Relaxed point defects in Si3As3Sb (C2/m)

Each is one defect in a periodic cell, named by the atoms that it adds and removes. Nearby atoms may have rearranged, and its site needn't be the most stable one. Unless it was free, the lattice is the bulk crystal's, which may come from another functional.

One Si vacancy (As24Sb8Si23, charge -2), loosely relaxed in r2SCAN+rVV10:
55
Lattice="-7.6773 -5.5883 0.0598 7.6773 -9.3139 -0.0598 -5.7393 0 11.8363" pbc="T T T"
As -1.642 -13.01 1.125
As -1.681 -9.291 1.07
As -1.681 -5.614 1.102
As -1.67 -1.905 1.118
Si 2.471 -9.328 1.234
Si 2.43 -5.592 1.195
Si -5.264 -7.443 1.279
Si -5.235 -3.755 1.326
Si -2.987 -11.149 1.801
Si 4.739 -9.314 1.761
Si -3.008 -7.45 1.859
Si -2.982 -3.765 1.901
As -6.39 -5.599 2.309
As 1.448 -3.734 2.329
As 1.536 -11.179 2.423
As 1.484 -7.461 2.36
As 4.647 -9.264 4.13
As -3.094 -11.132 4.166
Si -4.599 -9.272 4.184
As -3.106 -7.462 4.181
Si 3.112 -7.42 4.16
As -3.063 -3.752 4.257
Si -4.487 -1.877 4.275
Sb -5.319 -5.567 4.786
Sb -7.88 -7.41 5.231
Sb -7.664 -3.711 5.33
Sb 0.047 -5.583 5.387
Sb 0.158 -9.334 5.456
Sb -5.922 -9.123 6.421
Sb 1.953 -7.387 6.492
Sb -5.748 -1.982 6.559
Si -8.895 -7.419 7.63
As -2.625 -11.192 7.728
Si -1.117 -9.32 7.711
As -2.669 -7.482 7.745
Si -1.168 -5.597 7.681
Si -8.799 -3.785 7.672
As -2.702 -3.751 7.721
As -10.426 -5.572 7.797
As -7.224 -11.165 9.533
As 0.481 -9.314 9.525
As -7.27 -7.428 9.47
As -7.22 -3.754 9.533
Si -2.739 -11.189 10.097
Si -2.746 -7.462 10.112
Si -2.781 -3.725 10.085
Si -10.476 -5.584 10.16
Si -0.482 -11.202 10.646
Si -8.192 -9.29 10.664
Si -0.484 -7.436 10.658
Si -8.211 -5.595 10.689
As -4.077 -13.018 10.84
As -4.056 -9.328 10.821
As -4.088 -5.603 10.784
As -4.109 -1.87 10.799

One Si vacancy (As24Sb8Si23, charge -4), relaxed in r2SCAN+rVV10:
55
Lattice="-7.6773 -5.5883 0.0598 7.6773 -9.3139 -0.0598 -5.7393 0 11.8363" pbc="T T T"
As -1.675 -13.009 0.947
As -1.74 -9.327 1.023
Si 2.442 -9.338 1.13
Si 2.388 -5.573 1.121
As -1.659 -1.862 1.089
As -1.666 -5.585 1.178
Si -5.263 -7.339 1.312
Si -5.232 -3.831 1.358
Si -3.027 -11.191 1.7
Si 4.719 -9.288 1.656
Si -3.001 -7.446 1.895
Si -2.981 -3.711 1.935
As 1.401 -7.467 2.2
As 1.503 -3.698 2.331
As 1.567 -11.179 2.376
As -6.355 -5.591 2.352
As 4.606 -9.176 4.016
Si 2.975 -7.454 4.005
As -3.145 -11.257 4.066
Si -4.489 -9.306 4.153
As -2.949 -7.535 4.217
As -2.96 -3.634 4.245
Si -4.403 -1.835 4.202
Sb -0.153 -9.466 5.209
Sb -0.211 -5.498 5.163
Sb -7.327 -7.253 5.532
Sb -7.155 -3.813 5.605
Sb 1.595 -7.46 6.194
Sb 2.082 -10.959 6.449
Sb -5.809 -9.464 6.39
Sb -5.674 -5.622 7.126
Si -1.347 -5.582 7.516
Si -1.215 -9.36 7.587
As -2.804 -7.521 7.63
As -2.628 -11.27 7.714
Si -8.748 -7.45 7.704
Si -8.635 -3.719 7.74
As -2.777 -3.658 7.657
As -10.202 -5.545 7.768
As -7.358 -11.179 9.365
As 0.43 -9.317 9.384
As -7.212 -7.462 9.557
As -7.133 -3.713 9.607
Si -2.847 -7.474 10.007
Si -2.83 -3.725 10.021
Si -2.736 -11.192 10.067
Si -10.374 -5.576 10.149
Si -0.569 -7.457 10.495
Si -0.494 -11.152 10.636
Si -8.265 -9.339 10.627
As -4.125 -9.352 10.737
Si -8.122 -5.579 10.748
As -4.161 -5.602 10.731
As -4 -13.036 10.832
As -4.043 -1.837 10.796

One Si vacancy (As24Sb8Si23, charge -1, atomic moments summing to 0.5 μB), relaxed in r2SCAN+rVV10:
55
Lattice="-7.6773 -5.5883 0.0598 7.6773 -9.3139 -0.0598 -5.7393 0 11.8363" pbc="T T T"
As -1.645 -13.021 1.125
As -1.668 -9.301 1.064
As -1.653 -5.599 1.067
As -1.652 -1.873 1.096
Si 2.459 -9.324 1.236
Si 2.433 -5.596 1.201
Si -5.254 -7.452 1.268
Si -5.224 -3.744 1.316
Si -2.981 -11.156 1.805
Si 4.727 -9.314 1.766
Si -2.982 -7.441 1.793
Si -2.952 -3.742 1.839
As 1.465 -3.731 2.341
As 1.521 -11.187 2.413
As 1.479 -7.457 2.37
As -6.284 -5.604 2.374
As 4.619 -9.275 4.144
As -2.988 -7.511 4.137
As -3.082 -11.139 4.181
Si -4.589 -9.276 4.193
Si 3.095 -7.419 4.17
As -2.947 -3.677 4.203
Si -4.522 -1.88 4.269
Sb -4.857 -5.598 4.684
Sb -7.9 -7.282 5.308
Sb 0.121 -9.401 5.44
Sb 0.061 -5.525 5.393
Sb -7.706 -3.917 5.406
Sb -5.893 -9.041 6.439
Sb 1.906 -7.414 6.484
Sb -5.78 -2.078 6.552
As -2.697 -11.176 7.738
Si -1.153 -9.33 7.703
As -2.671 -7.465 7.736
Si -8.954 -7.423 7.674
Si -1.168 -5.581 7.686
Si -8.888 -3.774 7.699
As -2.735 -3.762 7.733
As -10.489 -5.58 7.823
As -7.228 -11.159 9.54
As 0.458 -9.311 9.506
As -7.295 -7.425 9.467
As -7.265 -3.741 9.509
Si -2.775 -11.175 10.109
Si -2.761 -7.455 10.109
Si -2.802 -3.729 10.097
Si -10.507 -5.584 10.18
Si -0.509 -11.187 10.634
Si -8.207 -9.29 10.664
Si -0.496 -7.437 10.654
Si -8.231 -5.586 10.676
As -4.083 -9.311 10.829
As -4.104 -5.605 10.797
As -4.131 -1.874 10.812
As -4.103 -13.016 10.853

One Si vacancy (As24Sb8Si23, charge -3, atomic moments summing to 0.4 μB), relaxed in r2SCAN+rVV10:
55
Lattice="-7.6773 -5.5883 0.0598 7.6773 -9.3139 -0.0598 -5.7393 0 11.8363" pbc="T T T"
As -1.622 -13.017 1.015
As -1.71 -9.281 1.082
Si 2.468 -9.343 1.149
Si 2.418 -5.564 1.131
As -1.657 -1.887 1.093
As -1.674 -5.587 1.164
Si -5.294 -7.342 1.31
Si -5.27 -3.837 1.353
Si -2.993 -11.177 1.714
Si 4.743 -9.295 1.673
Si -3.037 -7.416 1.912
Si -3.008 -3.721 1.918
As 1.444 -7.461 2.225
As -6.444 -5.595 2.305
As 1.501 -3.709 2.333
As 1.548 -11.179 2.371
As 4.617 -9.216 4.034
Si 3.033 -7.445 4.027
As -3.102 -11.218 4.081
Si -4.492 -9.276 4.154
As -3.042 -7.452 4.249
As -2.976 -3.654 4.245
Si -4.434 -1.86 4.199
Sb -0.086 -9.407 5.237
Sb -0.14 -5.544 5.211
Sb -7.536 -7.338 5.431
Sb -7.342 -3.791 5.499
Sb 1.694 -7.454 6.251
Sb 1.993 -11.047 6.435
Sb -5.843 -9.392 6.389
Sb -5.628 -5.653 6.696
Si -1.18 -9.339 7.604
Si -1.245 -5.592 7.572
As -2.648 -11.239 7.688
Si -8.791 -7.454 7.712
As -2.731 -7.5 7.674
Si -8.733 -3.737 7.718
As -2.712 -3.685 7.676
As -10.286 -5.578 7.777
As -7.28 -11.168 9.428
As 0.445 -9.32 9.413
As -7.213 -7.438 9.546
As -7.188 -3.733 9.57
Si -2.777 -7.464 10.041
Si -2.773 -3.711 10.042
Si -2.745 -11.208 10.054
Si -10.424 -5.588 10.156
Si -0.492 -11.173 10.627
Si -0.508 -7.447 10.559
Si -8.197 -9.313 10.666
As -4.077 -9.339 10.744
Si -8.169 -5.582 10.745
As -4.1 -5.588 10.719
As -4.038 -13.039 10.831
As -4.061 -1.862 10.796

One Sb vacancy (As24Sb7Si24, charge +1), relaxed in r2SCAN+rVV10:
55
Lattice="-7.6773 -5.5883 0.0598 7.6773 -9.3139 -0.0598 -5.7393 0 11.8363" pbc="T T T"
As -1.655 -13.041 1.094
As -1.65 -9.284 1.12
Si 2.428 -9.311 1.141
As -1.653 -5.577 1.098
Si 2.441 -5.588 1.149
As -1.675 -1.892 1.102
Si -5.274 -7.479 1.186
Si -5.292 -3.708 1.176
Si 4.692 -9.322 1.704
Si -2.973 -11.163 1.768
Si -3.012 -7.415 1.761
Si -3.033 -3.754 1.757
As -6.328 -5.596 2.236
As 1.435 -11.164 2.291
As 1.471 -7.448 2.303
As 1.46 -3.736 2.32
Si -4.709 -5.578 3.978
As -3.057 -11.164 4.138
Si 3.053 -11.177 4.088
As 4.593 -9.323 4.077
Si 3.092 -7.444 4.094
As -3.167 -3.762 4.146
Si -4.58 -9.305 4.163
As -3.141 -7.374 4.154
Sb 0.063 -9.429 5.38
Sb -7.471 -7.143 5.448
Sb 0.093 -5.443 5.388
Sb -7.5 -4.06 5.417
Sb 1.901 -7.452 6.406
Sb -5.666 -9.11 6.535
Sb -5.717 -2.065 6.513
As -2.628 -11.221 7.662
Si -1.144 -9.324 7.682
As -2.638 -7.433 7.685
Si -1.104 -5.567 7.692
Si -8.79 -3.795 7.728
As -2.596 -3.7 7.68
Si -8.767 -7.396 7.751
As -10.357 -5.61 7.775
As 0.468 -9.323 9.479
As -7.195 -3.738 9.536
As -7.187 -11.156 9.561
As -7.175 -7.423 9.56
Si -2.762 -11.189 10.043
Si -2.75 -7.443 10.059
Si -10.448 -5.592 10.141
Si -2.74 -3.708 10.057
Si -0.503 -11.192 10.619
Si -0.489 -7.445 10.622
As -4.118 -13.037 10.703
Si -8.16 -9.282 10.698
As -4.088 -9.311 10.724
Si -8.179 -5.58 10.693
As -4.078 -5.573 10.732
As -4.112 -1.87 10.718

One Sb vacancy (As24Sb7Si24, charge -1), relaxed in r2SCAN+rVV10:
55
Lattice="-7.6773 -5.5883 0.0598 7.6773 -9.3139 -0.0598 -5.7393 0 11.8363" pbc="T T T"
As -1.623 -9.303 1.034
As -1.61 -5.581 1.011
As -1.622 -1.863 1.031
As -1.63 -13.033 1.079
Si 2.464 -9.323 1.174
Si -5.2 -7.429 1.235
Si 2.463 -5.579 1.164
Si -5.201 -3.753 1.249
Si 4.734 -9.325 1.704
Si -2.948 -11.153 1.76
Si -2.926 -7.428 1.753
Si -2.926 -3.732 1.758
As 1.521 -11.193 2.332
As 1.495 -7.449 2.309
As 1.522 -3.707 2.321
As -6.122 -5.596 2.41
As -3.053 -11.139 4.138
As 4.602 -9.311 4.084
As -2.966 -7.404 4.091
Si 3.107 -7.426 4.106
As -2.975 -3.744 4.095
Si -4.515 -9.22 4.163
Si -4.523 -1.94 4.186
Si -4.596 -5.578 4.422
Sb 0.107 -9.472 5.372
Sb -7.756 -7.119 5.395
Sb 0.104 -5.438 5.354
Sb -7.694 -4.097 5.401
Sb 1.894 -7.443 6.404
Sb -5.765 -8.958 6.45
Sb -5.751 -2.201 6.484
Si -1.257 -13.093 7.616
Si -1.156 -9.336 7.645
Si -1.13 -5.563 7.642
As -2.72 -11.169 7.69
Si -8.939 -7.421 7.691
As -2.645 -7.442 7.667
As -2.709 -3.763 7.693
As -10.5 -5.605 7.808
As 0.456 -9.32 9.443
As -7.205 -11.158 9.507
As -7.281 -7.422 9.459
As -7.286 -3.742 9.455
Si -2.744 -7.447 10.049
Si -2.784 -11.177 10.062
Si -2.776 -3.727 10.062
Si -10.51 -5.591 10.163
Si -0.513 -11.183 10.584
Si -8.184 -9.296 10.646
Si -0.482 -7.442 10.603
Si -8.228 -5.582 10.649
As -4.113 -13.021 10.805
As -4.078 -9.297 10.766
As -4.083 -5.596 10.759
As -4.116 -1.886 10.795

One Sb vacancy (As24Sb7Si24, charge -3), relaxed in r2SCAN+rVV10:
55
Lattice="-7.6773 -5.5883 0.0598 7.6773 -9.3139 -0.0598 -5.7393 0 11.8363" pbc="T T T"
As -1.672 -9.308 1.009
As -1.665 -5.63 1.031
As -1.638 -13.019 1.091
Si 2.43 -5.603 1.144
As -1.634 -1.862 1.1
Si 2.469 -9.355 1.226
Si -5.25 -7.45 1.179
Si -5.21 -3.75 1.254
Si 4.738 -9.311 1.741
Si -2.985 -11.158 1.751
Si -3 -7.463 1.764
Si -2.945 -3.758 1.793
As 1.497 -7.468 2.337
As -6.212 -5.609 2.335
As 1.462 -3.731 2.263
As 1.552 -11.22 2.433
As -3.086 -11.128 4.126
Si -4.62 -9.27 4.144
As 4.666 -9.28 4.1
As -3.102 -7.44 4.105
Si 3.119 -7.44 4.132
As -3.043 -3.83 4.139
Si -4.751 -5.592 4.295
Si -4.47 -1.916 4.303
Sb -7.941 -7.325 5.2
Sb 0.042 -5.597 5.337
Sb 0.218 -9.546 5.458
Sb -6.726 -4.647 5.922
Sb -5.95 -9.083 6.364
Sb 1.905 -7.443 6.43
Sb -5.473 -2 6.683
Si -8.945 -7.406 7.577
Si -1.176 -5.6 7.631
Si -8.662 -3.731 7.593
As -2.628 -11.185 7.713
Si -1.112 -9.354 7.678
As -2.65 -7.499 7.694
As -10.373 -5.492 7.741
As -2.727 -3.764 7.665
As -7.291 -7.411 9.388
As -7.228 -11.161 9.483
As 0.481 -9.304 9.5
As -7.206 -3.701 9.554
Si -2.797 -3.727 10.024
Si -2.737 -11.165 10.054
Si -2.747 -7.471 10.071
Si -10.471 -5.555 10.088
Si -0.489 -11.169 10.645
Si -8.204 -9.277 10.596
Si -0.486 -7.432 10.62
Si -8.205 -5.566 10.626
As -4.093 -5.61 10.733
As -4.103 -1.862 10.723
As -4.074 -12.996 10.789
As -4.063 -9.319 10.812

One Sb vacancy (As24Sb7Si24, charge -2, atomic moments summing to 0.4 μB), relaxed in r2SCAN+rVV10:
55
Lattice="-7.6773 -5.5883 0.0598 7.6773 -9.3139 -0.0598 -5.7393 0 11.8363" pbc="T T T"
As -1.66 -9.287 1.047
As -1.656 -5.609 1.029
As -1.619 -13.01 1.096
As -1.62 -1.872 1.074
Si 2.491 -9.339 1.212
Si -5.249 -7.447 1.189
Si 2.448 -5.599 1.159
Si -5.213 -3.737 1.247
Si 4.761 -9.31 1.733
Si -2.966 -11.15 1.763
Si -2.998 -7.433 1.772
Si -2.946 -3.742 1.772
As 1.516 -7.467 2.342
As -6.215 -5.599 2.316
As 1.471 -3.727 2.279
As 1.554 -11.193 2.402
As -3.065 -11.106 4.133
As 4.68 -9.273 4.1
As -3.13 -7.379 4.123
Si 3.139 -7.422 4.134
As -3.038 -3.802 4.115
Si -4.606 -9.251 4.155
Si -4.768 -5.533 4.311
Si -4.467 -1.895 4.262
Sb -7.898 -7.345 5.29
Sb 0.222 -9.512 5.439
Sb 0.085 -5.558 5.364
Sb -7.121 -4.402 5.606
Sb -5.869 -9.067 6.416
Sb 1.942 -7.442 6.438
Sb -5.558 -2.091 6.615
Si -8.947 -7.456 7.642
Si -8.737 -3.803 7.619
As -2.609 -11.203 7.682
Si -1.088 -9.368 7.673
As -2.62 -7.509 7.695
Si -1.14 -5.611 7.656
As -2.713 -3.802 7.692
As -10.406 -5.565 7.76
As -7.299 -7.441 9.435
As -7.213 -11.171 9.522
As 0.497 -9.32 9.493
As -7.209 -3.749 9.511
Si -2.727 -11.185 10.044
Si -2.73 -7.482 10.071
Si -10.486 -5.583 10.115
Si -2.793 -3.755 10.053
Si -0.472 -11.194 10.615
Si -8.204 -9.299 10.646
Si -0.471 -7.449 10.627
Si -8.215 -5.588 10.636
As -4.112 -1.887 10.736
As -4.077 -13.006 10.781
As -4.044 -9.332 10.796
As -4.088 -5.633 10.755

One As vacancy (As23Sb8Si24, charge +1), loosely relaxed in r2SCAN+rVV10:
55
Lattice="-7.6773 -5.5883 0.0598 7.6773 -9.3139 -0.0598 -5.7393 0 11.8363" pbc="T T T"
As -1.816 -5.536 0.649
As -1.727 -9.27 0.851
As -1.65 -12.954 1.04
Si 2.383 -5.606 1.095
As -1.572 -1.831 1.099
Si 2.446 -9.325 1.186
Si -5.332 -7.443 1.201
Si -5.242 -3.698 1.293
Si -3.028 -7.404 1.548
Si 4.735 -9.264 1.647
Si -3.022 -11.109 1.683
Si -2.944 -3.693 1.665
As 1.464 -7.451 2.3
As 1.427 -3.737 2.265
As 1.533 -11.16 2.456
As -6.153 -5.558 2.497
As -2.936 -7.458 3.927
As 4.695 -9.187 4.014
As -2.869 -3.708 4.037
As -3.057 -11.076 4.065
Si -4.594 -9.233 4.076
Si 3.112 -7.352 4.06
Si -4.386 -5.584 4.179
Si -4.381 -1.825 4.201
Sb -0.055 -5.492 5.208
Sb -7.909 -6.976 5.329
Sb 0.313 -9.464 5.496
Sb -5.929 -9.049 6.345
Sb 1.921 -7.231 6.367
Sb -7.308 -4.138 6.48
Sb -5.086 -5.815 6.738
Sb -5.257 -1.753 6.7
Si -9.265 -7.438 7.513
Si -1.215 -5.74 7.544
As -10.908 -5.673 7.593
As -2.883 -3.966 7.606
As -2.58 -7.754 7.652
Si -0.948 -9.527 7.755
As -2.271 -11.575 7.884
Si -8.144 -3.554 8.993
As -7.576 -7.39 9.238
As -7.293 -11.127 9.395
As 0.6 -9.238 9.55
Si -2.765 -7.537 10.026
Si -10.898 -5.653 9.994
Si -2.972 -3.805 10.002
Si -2.699 -11.21 10.178
Si -8.612 -5.524 10.313
Si -8.36 -9.294 10.49
Si -0.362 -11.13 10.608
Si -0.503 -7.39 10.58
As -4.19 -5.721 10.689
As -4.093 -9.37 10.777
As -4.347 -1.978 10.783
As -4.195 -12.965 10.855

One As vacancy (As23Sb8Si24, charge -1), relaxed in r2SCAN+rVV10:
55
Lattice="-7.6773 -5.5883 0.0598 7.6773 -9.3139 -0.0598 -5.7393 0 11.8363" pbc="T T T"
As -1.692 -9.139 1.09
Si -5.37 -7.483 1.089
As -1.791 -5.477 1.09
Si -5.383 -3.742 1.051
As -1.57 -12.895 1.155
Si 2.479 -5.614 1.237
As -1.671 -1.883 1.162
Si 2.655 -9.363 1.442
Si -3.127 -7.32 1.72
Si -2.94 -11.033 1.815
Si -3.176 -3.598 1.833
Si 4.923 -9.209 1.928
As -6.516 -5.631 2.013
As 1.396 -3.734 2.257
As 1.531 -11.306 2.406
As 1.684 -7.471 2.55
Si -5.145 -5.425 3.942
Si -4.479 -3.14 3.853
Si -4.706 -9.086 4.129
As -3.367 -7.077 4.066
As -3.033 -10.804 4.171
As 5.004 -9.052 4.3
Si 3.387 -7.275 4.294
Sb -0.445 -12.897 5.117
Sb -8.106 -7.668 5.249
Sb 0.636 -9.527 5.522
Sb 0.192 -5.762 5.46
Sb -6.387 -5.567 6.182
Sb -5.139 -2.285 6.299
Sb -5.925 -9.148 6.404
Sb 2.208 -7.417 6.627
Si -1.285 -13.008 7.604
As -2.628 -11.035 7.744
Si -0.87 -9.377 7.711
As -2.453 -7.555 7.748
Si -9.016 -7.523 7.659
Si -1.009 -5.657 7.742
As -10.502 -5.611 7.704
As -2.675 -3.925 7.709
As -7.336 -7.417 9.44
As -7.266 -3.715 9.433
As -7.105 -11.121 9.612
As 0.602 -9.31 9.618
Si -2.716 -11.132 10.101
Si -2.638 -7.5 10.14
Si -10.528 -5.597 10.054
Si -2.788 -3.812 10.061
As -4.142 -12.988 10.586
Si -8.266 -5.537 10.63
As -4.153 -1.934 10.618
Si -0.46 -11.176 10.66
Si -8.201 -9.27 10.673
Si -0.386 -7.402 10.697
As -4.048 -5.69 10.819
As -3.926 -9.303 11.018

One As vacancy (As23Sb8Si24, charge -3), loosely relaxed in r2SCAN+rVV10:
55
Lattice="-7.6773 -5.5883 0.0598 7.6773 -9.3139 -0.0598 -5.7393 0 11.8363" pbc="T T T"
As -1.729 -13.036 1.014
As -1.726 -9.326 1.008
As -1.692 -1.842 1.039
Si 2.38 -9.332 1.15
Si 2.368 -5.582 1.124
Si -5.273 -7.501 1.208
Si -5.248 -3.682 1.22
Si -2.985 -7.323 1.519
Si -2.958 -3.846 1.531
Si -3.038 -11.167 1.708
Si 4.655 -9.321 1.674
As 1.417 -11.165 2.343
As 1.413 -7.451 2.267
As -6.207 -5.586 2.349
As 1.392 -3.757 2.321
As -3.038 -7.436 3.916
As -3.026 -3.733 3.93
As 4.571 -9.287 4.043
As -3.117 -11.177 4.075
Si -4.608 -9.291 4.122
Si 3.033 -7.442 4.066
Si -4.531 -5.585 4.082
Si -4.581 -1.883 4.145
Sb 0.013 -9.358 5.339
Sb -0.024 -5.579 5.311
Sb -7.589 -7.392 5.465
Sb -7.565 -3.763 5.507
Sb 1.936 -11.156 6.444
Sb 1.833 -7.446 6.369
Sb -5.801 -9.348 6.465
Sb -5.636 -5.59 6.461
Si -1.191 -9.34 7.645
Si -1.232 -5.595 7.618
As -2.646 -11.249 7.708
As -2.729 -7.489 7.664
As -2.68 -3.679 7.671
Si -8.726 -7.462 7.827
Si -8.699 -3.725 7.867
As -10.205 -5.585 8.006
As -7.272 -11.212 9.448
As 0.442 -9.268 9.41
As -7.271 -7.415 9.671
As -7.218 -3.743 9.685
Si -2.846 -7.46 10.039
Si -2.736 -11.204 10.08
Si -2.783 -3.709 10.051
Si -10.093 -5.596 10.402
Si -0.571 -7.45 10.538
Si -0.455 -11.155 10.557
Si -8.178 -9.323 10.588
As -4.01 -13.096 10.743
As -4.13 -9.355 10.735
As -4.161 -5.575 10.713
As -4.035 -1.798 10.729
Si -8.031 -5.587 11.715

One As vacancy (As23Sb8Si24, charge -2, atomic moments summing to 0.4 μB), loosely relaxed in r2SCAN+rVV10:
55
Lattice="-7.6773 -5.5883 0.0598 7.6773 -9.3139 -0.0598 -5.7393 0 11.8363" pbc="T T T"
As -1.717 -13.04 1.003
As -1.702 -9.348 1.012
Si 2.379 -9.321 1.14
Si 2.383 -5.591 1.122
As -1.686 -1.821 1.051
Si -5.293 -7.501 1.198
Si -5.279 -3.677 1.209
Si -2.987 -7.362 1.458
Si -2.974 -3.808 1.477
Si -3.025 -11.18 1.71
Si 4.652 -9.307 1.673
As 1.42 -11.16 2.34
As 1.412 -7.448 2.268
As 1.415 -3.759 2.322
As -6.209 -5.588 2.354
As -3.012 -7.415 3.875
As -3.008 -3.739 3.893
As 4.581 -9.283 4.037
As -3.097 -11.191 4.073
Si -4.564 -9.287 4.099
Si 3.032 -7.446 4.065
Si -4.523 -5.578 4.084
Si -4.559 -1.885 4.118
Sb 0.007 -9.378 5.306
Sb -0.006 -5.55 5.29
Sb -7.528 -7.39 5.565
Sb -7.52 -3.776 5.587
Sb 1.973 -11.126 6.42
Sb 1.803 -7.456 6.35
Sb -5.726 -9.366 6.452
Sb -5.555 -5.588 6.499
Si -1.177 -9.355 7.626
As -2.711 -7.489 7.639
Si -1.212 -5.583 7.6
As -2.622 -11.272 7.715
As -2.646 -3.656 7.68
Si -8.709 -7.429 7.901
Si -8.687 -3.753 7.928
As -10.226 -5.584 7.985
As -7.263 -11.195 9.437
As 0.448 -9.294 9.4
As -7.274 -7.37 9.781
As -7.252 -3.808 9.807
Si -2.826 -7.462 10.018
Si -2.757 -11.193 10.08
Si -2.795 -3.716 10.054
Si -10.274 -5.592 10.368
Si -0.552 -7.453 10.525
Si -0.478 -11.149 10.588
Si -8.19 -9.335 10.614
As -4.092 -13.054 10.744
As -4.133 -9.336 10.723
As -4.15 -5.588 10.712
As -4.112 -1.84 10.732
Si -8.215 -5.582 11.616

One interstitial Si atom (As24Sb8Si25, charge +2), loosely relaxed in r2SCAN+rVV10:
57
Lattice="-7.6773 -5.5883 0.0598 7.6773 -9.3139 -0.0598 -5.7393 0 11.8363" pbc="T T T"
As -1.813 -9.304 0.894
As -1.731 -5.597 1.009
As -1.601 -12.966 1.058
Si 2.332 -5.561 1.128
As -1.588 -1.909 1.083
Si 2.622 -9.313 1.168
Si -5.331 -7.462 1.167
Si -5.301 -3.752 1.247
Si -3.05 -11.19 1.713
Si 4.874 -9.3 1.733
Si -3.065 -7.437 1.696
Si -3.002 -3.71 1.763
As 1.403 -3.727 2.3
As 1.629 -7.539 2.417
As -6.238 -5.6 2.394
As 1.652 -11.077 2.462
Si -0.251 -9.344 3.107
As -3.003 -11.077 4.072
Si -4.624 -9.303 4.134
As 4.792 -9.265 4.114
As -3.068 -7.476 4.066
As -2.993 -3.789 4.123
Si 3.253 -7.424 4.23
Si -4.585 -5.61 4.17
Si -4.382 -1.847 4.336
Sb -7.791 -7.441 5.278
Sb 0.041 -5.72 5.299
Sb -7.497 -3.621 5.461
Sb 0.482 -9.336 5.764
Sb -5.93 -9.283 6.386
Sb -5.85 -5.7 6.443
Sb 2.132 -7.25 6.581
Sb -5.442 -2.014 6.713
Si -1.156 -13.017 7.642
Si -8.969 -7.458 7.612
Si -1.2 -5.649 7.594
As -2.777 -3.795 7.624
As -2.656 -11.152 7.709
As -2.707 -7.512 7.695
As -10.436 -5.54 7.716
Si -1.143 -9.309 7.771
As -7.257 -11.181 9.442
As -7.321 -7.45 9.389
As 0.481 -9.309 9.535
As -7.236 -3.736 9.509
Si -2.904 -3.757 9.993
Si -2.763 -11.175 10.09
Si -2.781 -7.468 10.075
Si -10.521 -5.577 10.097
Si -8.308 -9.318 10.479
Si -0.495 -11.189 10.636
Si -0.509 -7.428 10.611
Si -8.248 -5.599 10.6
As -4.195 -5.645 10.724
As -4.183 -1.86 10.703
As -4.141 -13.003 10.775
As -4.08 -9.324 10.834

One interstitial Si atom (As24Sb8Si25, charge -2), loosely relaxed in r2SCAN+rVV10:
57
Lattice="-7.6773 -5.5883 0.0598 7.6773 -9.3139 -0.0598 -5.7393 0 11.8363" pbc="T T T"
As -1.706 -1.889 1.02
As -1.678 -13.065 1.064
As -1.63 -9.29 1.14
As -1.697 -5.561 1.077
Si -5.381 -3.749 1.099
Si 2.394 -9.314 1.155
Si -5.276 -7.469 1.197
Si 2.459 -5.594 1.187
Si -3.119 -3.719 1.552
Si 4.663 -9.342 1.681
Si -2.952 -11.17 1.788
Si -3.012 -7.438 1.765
As 1.35 -11.16 2.226
As -6.329 -5.638 2.298
As 1.492 -3.742 2.329
As 1.505 -7.446 2.372
Si -3.55 -3.715 3.786
As 4.601 -9.37 4.036
As -3.027 -11.173 4.15
Si 2.924 -11.099 4.074
As -3.119 -7.396 4.122
Si -4.565 -9.321 4.181
Si 3.138 -7.47 4.196
Si -4.75 -5.634 4.177
As -1.612 -3.712 4.875
Sb 0.056 -5.727 5.32
Sb 0.053 -9.191 5.394
Sb -7.586 -7.313 5.412
Sb -7.564 -3.804 5.456
Sb 1.839 -11.13 6.424
Sb -5.838 -9.327 6.434
Sb 2.119 -7.548 6.572
Sb -5.546 -5.48 6.635
Si -1.209 -9.29 7.639
Si -1.124 -5.617 7.645
As -2.574 -3.7 7.603
As -2.697 -11.2 7.652
As -2.723 -7.439 7.716
Si -8.846 -3.76 7.704
Si -8.705 -7.443 7.751
As -10.313 -5.658 7.751
As 0.392 -9.316 9.439
As -7.258 -3.726 9.519
As -7.233 -11.174 9.555
As -7.174 -7.443 9.594
Si -2.839 -11.196 10.022
Si -2.737 -3.725 10.042
Si -2.807 -7.437 10.07
Si -10.483 -5.608 10.099
As -4.212 -13.067 10.618
Si -0.572 -11.18 10.578
Si -0.541 -7.445 10.605
Si -8.189 -9.302 10.73
As -4.129 -9.302 10.742
Si -8.213 -5.595 10.676
As -4.112 -1.889 10.732
As -4.088 -5.565 10.794

One interstitial Si atom (As24Sb8Si25, charge -4), relaxed in r2SCAN+rVV10:
57
Lattice="-7.6773 -5.5883 0.0598 7.6773 -9.3139 -0.0598 -5.7393 0 11.8363" pbc="T T T"
Si -0.002 -7.455 0.002
As -1.579 -9.277 1.019
As -1.553 -5.641 0.976
As -1.685 -13.078 1.07
As -1.665 -1.92 1.065
Si 2.399 -9.315 1.229
Si -5.181 -7.421 1.224
Si 2.425 -5.635 1.208
Si -5.31 -3.667 1.254
Si 4.692 -9.36 1.697
Si -2.909 -7.43 1.728
Si -3.051 -3.757 1.698
Si -2.988 -11.22 1.788
As 1.287 -7.454 2.242
As 1.529 -3.707 2.326
As 1.393 -11.126 2.392
As -6.227 -5.597 2.362
Si 3.087 -11.171 4.14
As 4.659 -9.35 4.088
As -3.048 -7.408 4.101
Si 3.146 -7.434 4.122
Si -4.585 -5.589 4.136
As -3.092 -3.721 4.062
As -3.005 -11.126 4.18
Si -4.548 -9.293 4.202
Sb 0.055 -5.587 5.333
Sb 0.041 -9.283 5.376
Sb -7.675 -7.471 5.376
Sb -7.622 -3.747 5.384
Sb 1.867 -11.171 6.437
Sb -5.777 -9.32 6.507
Sb 1.948 -7.437 6.464
Sb -5.784 -5.611 6.451
Si -1.182 -5.611 7.634
Si -1.158 -9.315 7.692
Si -8.876 -7.474 7.714
As -2.689 -7.491 7.729
As -10.396 -5.567 7.743
As -2.722 -3.777 7.659
Si -8.834 -3.737 7.686
As -2.652 -11.184 7.762
As -7.139 -3.78 9.434
As -7.265 -11.199 9.513
As 0.483 -9.31 9.468
As -7.041 -7.452 9.583
Si -2.697 -11.149 10.126
Si -2.832 -7.476 10.102
Si -10.436 -5.548 10.133
Si -2.753 -3.69 10.05
Si -0.438 -11.241 10.571
Si -8.167 -9.274 10.627
Si -0.561 -7.486 10.608
Si -8.145 -5.589 10.6
As -4.083 -12.988 10.759
As -4.164 -5.63 10.813
As -4.057 -1.832 10.762
As -4.191 -9.264 10.851
